Relaxed structures from a DFT study of AlMe2Cl adsorbed on α-quartz SiO2(0001) with 9.7 geminal silanols per nm²

They can include metastable forms and reference structures, such as a clean host or a free molecule. Learned potentials proposed many of the starting structures, and made any amorphous part.

A slab (AlC2ClH34O84Si35), relaxed in r2SCAN+rVV10 with the first 56 atoms held:
157
Lattice="12.8783 0 0 -6.4392 11.153 0 0 0 30" pbc="T T F"
O 4.898 0.035 5
H 0.004 0.703 5.009
O 0.299 1.628 5
H 8.283 2.296 5.009
O 8.578 3.221 5
H 3.683 3.89 5.009
O 3.978 4.815 5
H -0.916 5.483 5.009
O -0.621 6.408 5
H 7.363 7.076 5.009
O 7.658 8.001 5
H 2.764 8.669 5.009
O 3.058 9.595 5
H -1.836 10.263 5.009
H 6.634 0.006 5.192
H 2.035 1.599 5.192
H 10.314 3.192 5.192
H 5.714 4.786 5.192
H 1.115 6.379 5.192
H -3.485 7.972 5.192
H 4.794 9.565 5.192
O 7.541 0.274 5.441
O 2.942 1.867 5.441
O -1.658 3.46 5.441
O 6.621 5.053 5.441
O 2.022 6.647 5.441
O -2.578 8.24 5.441
O 5.701 9.833 5.441
Si 4.106 0.968 6.098
Si -0.493 2.562 6.098
Si 7.786 4.155 6.098
Si 3.187 5.748 6.098
Si -1.413 7.341 6.098
Si 6.866 8.935 6.098
Si 2.267 10.528 6.098
O 9.677 0.513 6.697
O 5.077 2.107 6.697
O 0.478 3.7 6.697
O 8.757 5.293 6.697
O 4.157 6.887 6.697
O -0.442 8.48 6.697
O -5.042 10.073 6.697
O -0.869 1.538 7.291
O 7.41 3.131 7.291
O 2.81 4.724 7.291
O -1.789 6.317 7.291
O 6.49 7.911 7.291
O 1.891 9.504 7.291
O -2.709 11.097 7.291
Si 10.744 0.739 7.89
Si 6.144 2.333 7.89
Si 1.545 3.926 7.89
Si -3.054 5.519 7.89
Si 5.224 7.113 7.89
Si 0.625 8.706 7.89
Si -3.974 10.299 7.89
O 6.623 0.913 8.474
O 2.02 2.512 8.499
O 10.324 4.096 8.455
O 5.678 5.688 8.49
O 1.102 7.299 8.516
O -3.512 8.872 8.477
O 4.776 10.472 8.483
O 10.053 1.569 9.087
O 5.466 3.162 9.101
O 0.859 4.767 9.089
O 9.152 6.344 9.101
O 4.542 7.945 9.095
O -0.064 9.552 9.088
O -4.633 11.137 9.103
Si 1.756 1.477 9.711
Si 10.016 3.072 9.663
Si 5.411 4.657 9.706
Si 0.824 6.252 9.717
Si -3.777 7.843 9.694
Si 4.501 9.44 9.695
Si -0.089 11.046 9.696
O 8.554 3.322 10.288
O 4.914 0.145 10.391
O 0.286 1.663 10.365
O 3.959 4.841 10.391
O -0.628 6.465 10.394
O 7.639 8.03 10.357
O 3.052 9.647 10.375
O 7.499 0.129 10.807
O 2.884 1.728 10.848
O -1.74 3.287 10.805
O 6.548 4.907 10.827
O -2.634 8.098 10.808
O 5.648 9.674 10.809
O 1.957 6.449 10.858
Si 7.874 4.228 11.439
Si 4.197 1.06 11.517
Si -0.449 2.594 11.461
Si 3.244 5.744 11.526
Si -1.342 7.419 11.491
Si 6.937 8.971 11.469
Si 2.347 10.594 11.483
O 9.857 0.532 11.987
O 0.62 3.695 11.956
O 8.934 5.329 11.95
O -0.274 8.513 12.002
O -4.852 10.049 11.96
O 5.231 2.159 12.088
O 4.306 6.82 12.074
O 7.491 3.337 12.721
O 3.724 0.187 12.79
O -0.877 1.79 12.792
O 2.768 4.864 12.809
O -1.817 6.607 12.805
O 6.473 8.15 12.777
O 1.893 9.77 12.794
Si 10.755 0.884 13.291
Si 6.258 2.475 13.312
Si 1.42 4.124 13.281
Si -3.07 5.693 13.268
Si 5.252 7.239 13.323
Si 0.643 8.874 13.293
Si -3.983 10.464 13.264
O 6.984 1.188 13.965
H 1.635 1.864 14.04
O -2.316 4.442 13.973
O 6.04 6.028 14.045
O 1.385 7.63 14.009
O 5.077 10.787 13.983
O 1.469 0.297 14.137
O -3.317 9.246 14.081
H 0.526 0.041 14.171
H 6.547 0.342 14.196
O 1.844 2.837 14.23
H 10.159 3.576 14.182
H -0.454 4.89 14.222
O 0.499 5.109 14.189
H 0.945 6.777 14.201
H -3.711 8.361 14.216
H 4.679 9.919 14.197
H 8.89 1.567 14.315
O 9.842 1.777 14.305
H 5.685 5.142 14.277
H 7.916 6.364 14.277
O 8.87 6.574 14.268
O 4.345 8.164 14.321
H -1.22 9.603 14.345
O -0.266 9.781 14.305
O 5.532 3.437 14.406
H 3.395 7.957 14.357
H 5.019 2.975 15.102
H 3.474 5.164 15.404
Al 2.258 2.988 16.128
Cl 3.924 1.547 16.198
C 2.949 4.813 16.299
H 2.159 5.538 16.513
H 0.451 1.279 16.75
H -0.234 2.905 16.703
C 0.649 2.326 16.998
H 3.67 4.877 17.12
H 0.709 2.383 18.088

A slab (AlC2ClH34O84Si35), relaxed in r2SCAN+rVV10 with the first 56 atoms held:
157
Lattice="12.8783 0 0 -6.4392 11.153 0 0 0 30" pbc="T T F"
O 4.898 0.035 5
H 0.004 0.703 5.009
O 0.299 1.628 5
H 8.283 2.296 5.009
O 8.578 3.221 5
H 3.683 3.89 5.009
O 3.978 4.815 5
H -0.916 5.483 5.009
O -0.621 6.408 5
H 7.363 7.076 5.009
O 7.658 8.001 5
H 2.764 8.669 5.009
O 3.058 9.595 5
H -1.836 10.263 5.009
H 6.634 0.006 5.192
H 2.035 1.599 5.192
H 10.314 3.192 5.192
H 5.714 4.786 5.192
H 1.115 6.379 5.192
H -3.485 7.972 5.192
H 4.794 9.565 5.192
O 7.541 0.274 5.441
O 2.942 1.867 5.441
O -1.658 3.46 5.441
O 6.621 5.053 5.441
O 2.022 6.647 5.441
O -2.578 8.24 5.441
O 5.701 9.833 5.441
Si 4.106 0.968 6.098
Si -0.493 2.562 6.098
Si 7.786 4.155 6.098
Si 3.187 5.748 6.098
Si -1.413 7.341 6.098
Si 6.866 8.935 6.098
Si 2.267 10.528 6.098
O 9.677 0.513 6.697
O 5.077 2.107 6.697
O 0.478 3.7 6.697
O 8.757 5.293 6.697
O 4.157 6.887 6.697
O -0.442 8.48 6.697
O -5.042 10.073 6.697
O -0.869 1.538 7.291
O 7.41 3.131 7.291
O 2.81 4.724 7.291
O -1.789 6.317 7.291
O 6.49 7.911 7.291
O 1.891 9.504 7.291
O -2.709 11.097 7.291
Si 10.744 0.739 7.89
Si 6.144 2.333 7.89
Si 1.545 3.926 7.89
Si -3.054 5.519 7.89
Si 5.224 7.113 7.89
Si 0.625 8.706 7.89
Si -3.974 10.299 7.89
O 6.624 0.913 8.474
O 2.02 2.512 8.499
O 10.324 4.096 8.455
O 5.677 5.688 8.491
O 1.102 7.299 8.516
O -3.512 8.872 8.477
O 4.776 10.472 8.483
O 10.053 1.569 9.087
O 5.466 3.162 9.101
O 0.859 4.767 9.089
O 9.152 6.344 9.101
O 4.542 7.945 9.095
O -0.064 9.552 9.088
O -4.633 11.138 9.103
Si 1.756 1.477 9.712
Si 10.016 3.072 9.663
Si 5.411 4.657 9.706
Si 0.825 6.252 9.717
Si -3.777 7.843 9.694
Si 4.502 9.44 9.696
Si -0.089 11.046 9.696
O 8.554 3.321 10.289
O 4.914 0.145 10.39
O 0.287 1.663 10.366
O 3.96 4.84 10.393
O -0.627 6.465 10.396
O 7.64 8.029 10.357
O 3.052 9.647 10.375
O 7.499 0.129 10.807
O 2.885 1.728 10.848
O -1.739 3.288 10.804
O 6.549 4.907 10.827
O -2.633 8.098 10.807
O 5.649 9.673 10.809
O 1.958 6.449 10.858
Si 7.874 4.229 11.439
Si 4.198 1.06 11.517
Si -0.448 2.595 11.461
Si 3.244 5.744 11.527
Si -1.342 7.419 11.492
Si 6.937 8.97 11.47
Si 2.347 10.594 11.483
O 9.858 0.533 11.986
O 0.619 3.696 11.957
O 8.934 5.33 11.951
O -0.274 8.513 12.002
O -4.852 10.049 11.96
O 5.231 2.159 12.087
O 4.306 6.82 12.075
O 7.49 3.338 12.722
O 3.726 0.186 12.79
O -0.878 1.791 12.792
O 2.767 4.866 12.81
O -1.818 6.609 12.806
O 6.473 8.149 12.777
O 1.893 9.771 12.794
Si 10.755 0.884 13.29
Si 6.258 2.475 13.312
Si 1.419 4.126 13.283
Si -3.07 5.694 13.268
Si 5.252 7.239 13.324
Si 0.644 8.875 13.293
Si -3.983 10.466 13.264
O 6.985 1.188 13.965
H 1.636 1.865 14.043
O -2.317 4.443 13.974
O 6.04 6.029 14.047
O 1.384 7.631 14.011
O 5.078 10.788 13.983
O 1.469 0.301 14.134
O -3.321 9.248 14.084
H 0.526 0.046 14.168
H 6.547 0.342 14.195
O 1.842 2.839 14.233
H 10.159 3.577 14.183
H -0.455 4.89 14.224
O 0.498 5.11 14.19
H 0.944 6.778 14.202
H -3.712 8.363 14.216
H 4.68 9.92 14.197
H 8.889 1.567 14.314
O 9.842 1.777 14.304
H 5.686 5.142 14.278
H 7.916 6.365 14.277
O 8.87 6.576 14.268
O 4.346 8.165 14.321
H -1.219 9.605 14.347
O -0.265 9.783 14.305
O 5.531 3.436 14.406
H 3.396 7.959 14.357
H 5.016 2.974 15.102
H 3.468 5.179 15.396
Al 2.258 2.999 16.129
Cl 3.917 1.551 16.199
C 2.954 4.824 16.295
H 2.167 5.548 16.521
H 0.402 1.327 16.72
H -0.218 2.977 16.779
C 0.651 2.352 17.013
H 3.684 4.883 17.107
H 0.751 2.35 18.102

A slab (AlC2ClH34O84Si35), relaxed in r2SCAN+rVV10 with the first 56 atoms held:
157
Lattice="12.8783 0 0 -6.4392 11.153 0 0 0 30" pbc="T T F"
O 4.898 0.035 5
H 0.004 0.703 5.009
O 0.299 1.628 5
H 8.283 2.296 5.009
O 8.578 3.221 5
H 3.683 3.89 5.009
O 3.978 4.815 5
H -0.916 5.483 5.009
O -0.621 6.408 5
H 7.363 7.076 5.009
O 7.658 8.001 5
H 2.764 8.669 5.009
O 3.058 9.595 5
H -1.836 10.263 5.009
H 6.634 0.006 5.192
H 2.035 1.599 5.192
H 10.314 3.192 5.192
H 5.714 4.786 5.192
H 1.115 6.379 5.192
H -3.485 7.972 5.192
H 4.794 9.565 5.192
O 7.541 0.274 5.441
O 2.942 1.867 5.441
O -1.658 3.46 5.441
O 6.621 5.053 5.441
O 2.022 6.647 5.441
O -2.578 8.24 5.441
O 5.701 9.833 5.441
Si 4.106 0.968 6.098
Si -0.493 2.562 6.098
Si 7.786 4.155 6.098
Si 3.187 5.748 6.098
Si -1.413 7.341 6.098
Si 6.866 8.935 6.098
Si 2.267 10.528 6.098
O 9.677 0.513 6.697
O 5.077 2.107 6.697
O 0.478 3.7 6.697
O 8.757 5.293 6.697
O 4.157 6.887 6.697
O -0.442 8.48 6.697
O -5.042 10.073 6.697
O -0.869 1.538 7.291
O 7.41 3.131 7.291
O 2.81 4.724 7.291
O -1.789 6.317 7.291
O 6.49 7.911 7.291
O 1.891 9.504 7.291
O -2.709 11.097 7.291
Si 10.744 0.739 7.89
Si 6.144 2.333 7.89
Si 1.545 3.926 7.89
Si -3.054 5.519 7.89
Si 5.224 7.113 7.89
Si 0.625 8.706 7.89
Si -3.974 10.299 7.89
O 6.595 0.911 8.496
O 2.025 2.507 8.481
O 10.293 4.097 8.483
O 5.707 5.697 8.485
O 1.099 7.285 8.478
O -3.497 8.881 8.489
O 4.775 10.468 8.476
O 10.073 1.572 9.1
O 5.466 3.17 9.094
O 0.869 4.762 9.096
O 9.151 6.35 9.097
O 4.534 7.943 9.091
O -0.049 9.541 9.101
O -4.653 11.137 9.093
Si 1.755 1.479 9.698
Si 10.032 3.068 9.702
Si 5.432 4.664 9.696
Si 0.83 6.259 9.697
Si -3.768 7.843 9.697
Si 4.494 9.439 9.688
Si -0.096 11.033 9.715
O 4.901 0.068 10.424
O 0.309 1.702 10.377
O 8.579 3.267 10.38
O 3.978 4.881 10.364
O -0.621 6.475 10.371
O 7.644 8.037 10.351
O 3.047 9.656 10.367
O 7.498 0.134 10.819
O 2.903 1.711 10.812
O -1.701 3.314 10.816
O 6.571 4.89 10.82
O 1.976 6.505 10.81
O -2.636 8.078 10.828
O 5.64 9.67 10.805
Si 4.171 1.016 11.515
Si -0.397 2.646 11.487
Si 7.864 4.201 11.49
Si 3.274 5.822 11.474
Si -1.331 7.4 11.492
Si 6.935 8.978 11.453
Si 2.355 10.602 11.485
O -4.864 10.082 11.934
O 9.877 0.529 11.992
O 5.233 2.1 12.049
O 0.661 3.75 11.992
O 8.931 5.296 12
O 4.347 6.912 11.986
O -0.269 8.496 12.009
O 3.664 0.199 12.823
O -0.842 1.803 12.79
O 7.411 3.37 12.798
O 2.827 4.984 12.78
O -1.776 6.544 12.788
O 6.512 8.167 12.784
O 1.902 9.772 12.793
Si -3.937 10.319 13.233
Si 10.805 0.882 13.277
Si 6.166 2.478 13.321
Si 1.555 4.129 13.296
Si -3.019 5.637 13.284
Si 5.262 7.263 13.28
Si 0.659 8.864 13.29
O -3.131 9.08 13.87
O 5.153 10.764 13.921
O 6.912 1.239 14.04
O -2.271 4.389 13.987
O 6.003 6.016 13.99
O 1.412 7.622 13.998
O 2.242 2.878 14.062
H -3.544 8.226 14.13
H -5.976 10.896 14.121
H 10.207 3.53 14.222
H 5.595 5.15 14.196
H 0.996 6.758 14.2
H 4.734 9.909 14.155
H 6.502 0.377 14.253
H 8.927 1.536 14.318
O 9.882 1.728 14.323
H 4.304 3.217 14.34
O 5.258 3.405 14.318
H -0.316 4.824 14.312
O 0.63 5.051 14.278
H 7.993 6.356 14.311
O 8.95 6.538 14.307
H 3.395 7.988 14.294
O 4.35 8.178 14.284
H -1.206 9.56 14.312
O -0.256 9.764 14.304
O -5.01 10.908 14.364
H 1.741 2.518 14.828
H 4 0.925 15.563
Al -4.748 11.138 16.265
C 3.618 0.303 16.381
Cl 0.544 1.852 16.419
H -2.239 10.53 16.387
H 6.177 9.539 16.721
H 7.708 8.667 16.79
C 7.217 9.61 17.054
H 3.869 0.832 17.305
H 7.193 9.653 18.146

A slab (AlC2ClH34O84Si35), relaxed in r2SCAN+rVV10 with the first 56 atoms held:
157
Lattice="12.8783 0 0 -6.4392 11.153 0 0 0 30" pbc="T T F"
O 4.898 0.035 5
H 0.004 0.703 5.009
O 0.299 1.628 5
H 8.283 2.296 5.009
O 8.578 3.221 5
H 3.683 3.89 5.009
O 3.978 4.815 5
H -0.916 5.483 5.009
O -0.621 6.408 5
H 7.363 7.076 5.009
O 7.658 8.001 5
H 2.764 8.669 5.009
O 3.058 9.595 5
H -1.836 10.263 5.009
H 6.634 0.006 5.192
H 2.035 1.599 5.192
H 10.314 3.192 5.192
H 5.714 4.786 5.192
H 1.115 6.379 5.192
H -3.485 7.972 5.192
H 4.794 9.565 5.192
O 7.541 0.274 5.441
O 2.942 1.867 5.441
O -1.658 3.46 5.441
O 6.621 5.053 5.441
O 2.022 6.647 5.441
O -2.578 8.24 5.441
O 5.701 9.833 5.441
Si 4.106 0.968 6.098
Si -0.493 2.562 6.098
Si 7.786 4.155 6.098
Si 3.187 5.748 6.098
Si -1.413 7.341 6.098
Si 6.866 8.935 6.098
Si 2.267 10.528 6.098
O 9.677 0.513 6.697
O 5.077 2.107 6.697
O 0.478 3.7 6.697
O 8.757 5.293 6.697
O 4.157 6.887 6.697
O -0.442 8.48 6.697
O -5.042 10.073 6.697
O -0.869 1.538 7.291
O 7.41 3.131 7.291
O 2.81 4.724 7.291
O -1.789 6.317 7.291
O 6.49 7.911 7.291
O 1.891 9.504 7.291
O -2.709 11.097 7.291
Si 10.744 0.739 7.89
Si 6.144 2.333 7.89
Si 1.545 3.926 7.89
Si -3.054 5.519 7.89
Si 5.224 7.113 7.89
Si 0.625 8.706 7.89
Si -3.974 10.299 7.89
O 6.603 0.914 8.497
O 2.029 2.51 8.484
O 10.301 4.09 8.458
O 5.7 5.696 8.491
O 1.105 7.293 8.494
O -3.497 8.88 8.489
O 4.782 10.472 8.482
O 10.049 1.564 9.088
O 5.466 3.169 9.097
O 0.864 4.764 9.089
O 9.152 6.348 9.1
O 4.54 7.944 9.093
O -0.057 9.549 9.096
O -4.646 11.14 9.099
Si 1.76 1.485 9.704
Si 10.004 3.066 9.669
Si 5.417 4.662 9.701
Si 0.826 6.254 9.703
Si -3.768 7.844 9.699
Si 4.497 9.438 9.69
Si -0.093 11.039 9.717
O 8.541 3.293 10.309
O 4.917 0.106 10.441
O 0.307 1.716 10.372
O 3.959 4.867 10.362
O -0.634 6.47 10.356
O 7.648 8.048 10.354
O 3.045 9.645 10.36
O 7.503 0.126 10.823
O 2.906 1.721 10.82
O -1.753 3.298 10.801
O 6.544 4.892 10.84
O 1.96 6.479 10.835
O -2.639 8.077 10.834
O 5.635 9.666 10.816
Si 4.172 1.038 11.54
Si -0.432 2.659 11.461
Si 7.858 4.199 11.46
Si 3.252 5.778 11.497
Si -1.337 7.384 11.49
Si 6.929 8.971 11.466
Si 2.355 10.582 11.484
O 0.565 3.832 11.933
O 9.878 0.507 11.992
O 8.926 5.288 11.98
O 4.324 6.861 12.024
O -0.267 8.471 12.009
O -4.887 10.075 11.982
O 5.21 2.123 12.126
O 7.459 3.317 12.749
O 3.669 0.179 12.82
O -0.861 1.817 12.77
O 2.802 4.915 12.788
O -1.778 6.521 12.782
O 6.501 8.132 12.776
O 1.909 9.737 12.786
Si 1.496 4.069 13.238
Si 10.811 0.873 13.266
Si 6.245 2.432 13.338
Si -3.029 5.621 13.272
Si 5.257 7.234 13.294
Si 0.67 8.825 13.285
Si -3.924 10.308 13.254
O 1.917 2.619 13.785
O -3.107 9.07 13.879
O 5.181 10.768 13.912
O 6.979 1.148 13.987
O -2.3 4.367 13.984
O 6.017 6.006 14.019
O 1.426 7.582 13.988
H 4.765 9.91 14.141
H 6.557 0.287 14.191
H 10.169 3.508 14.2
H 1.02 6.713 14.188
H -3.523 8.222 14.152
H -5.924 10.945 14.164
H 8.934 1.483 14.319
O 9.885 1.693 14.33
O 0.67 4.999 14.305
H 5.639 5.136 14.257
H 7.987 6.35 14.298
O 8.944 6.529 14.291
H 3.403 7.984 14.3
O 4.36 8.164 14.298
H -1.19 9.531 14.311
O -0.237 9.724 14.31
H -0.273 4.78 14.39
O -4.969 10.887 14.428
O 5.508 3.378 14.451
H 2.447 2.466 14.583
H 4.926 2.932 15.084
H 0.097 2.105 15.901
Cl 3.621 1.323 16.084
Al 1.724 0.157 16.286
H 12.145 0.773 16.699
C 0.211 1.325 16.661
H -3.436 9.14 16.805
H 7.71 8.905 17.036
C -4.347 9.619 17.173
H 0.318 1.833 17.623
H -4.223 9.747 18.253
